Computed properties of Hg2SiSe4 (I-42m)

This crystal was modelled from Hg2SiS4 (I-42m; itself a constructed crystal) by replacing S by Se.

How was it computed?
VASP relaxed the cell in HSE06, with PBE PAW potentials (Si, Se, Hg), a 450 eV cutoff, Gaussian smearing of 0.02 eV, 25% exact exchange screened at 0.2 1/Å, and energies, forces and stresses corrected to twice the k-points along each axis by r2SCAN's change. A copy was also relaxed with r2SCAN (VASP) and the machine-learned potential MACE-MPA-0.

Computing times, on virtual CPUs of a shared Intel Xeon server
Method | k-points | One run
HSE06 (VASP) | 2×2×2 | 4.5 min on 1 CPU
r2SCAN (VASP) | 6×6×6 | 4 min on 1 CPU
r2SCAN+D4 (VASP) | 6×6×6 | 5 min on 1 CPU
DD-RSH-CAM (VASP) | 3×3×3 | 2.5 min on 6 CPUs
MACE-MPA-0 | n/a | under 1 s on 1 CPU
One run is the wall time to compute the 7-atom cell from scratch, at fixed geometry with those k-points, plus any analysis of its bands, orbitals and charges, which differs between methods. One run of DD-RSH-CAM (VASP) leaves out the run for its permittivity. Semilocal runs correct the energies, forces and stresses of HSE06 (VASP) for a coarse k-mesh, and a single run's time leaves them out.

Spin-orbit coupling is left out of the properties listed below, though the crystal holds Hg. The HSE06 k-mesh is coarse, which can put its gap about 0.1 eV off.

Where are the atoms?
The crystal is tetragonal (I-42m). Its primitive cell in POSCAR format:
Hg2SiSe4
1.0
-3.0666 3.0666 5.2762
3.0666 -3.0666 5.2762
3.0666 3.0666 -5.2762
Si Se Hg
1 4 2
Direct
0 0 0
0.8705 0.3335 0
0.6665 0.6665 0.537
0.3335 0.8705 0
0.1295 0.1295 0.463
0.25 0.75 0.5
0.75 0.25 0.5

What does the calculation predict?
Band gap (eV): HSE06 gives 1.61, r2SCAN gives 1.07
Formation energy (eV/atom): HSE06 gives −0.406, r2SCAN gives −0.363, MACE-MPA-0 gives −0.314
Volume per atom (Å³): HSE06 gives 28.35, r2SCAN gives 28.25, MACE-MPA-0 gives 29.42
Bulk modulus (GPa): HSE06 gives 31, r2SCAN gives 31, MACE-MPA-0 gives 26
Harmonic-mean electron mass (m_e): r2SCAN gives 0.140
Harmonic-mean hole mass (m_e): r2SCAN gives 0.57

In HSE06 the gap is indirect; the valence edge is mainly Se p; the conduction edge is mainly Hg s, Se s and Se p.

What is known of its stability?
At 0 K, PBEsol in the program VASP finds no imaginary vibration at the zone centre.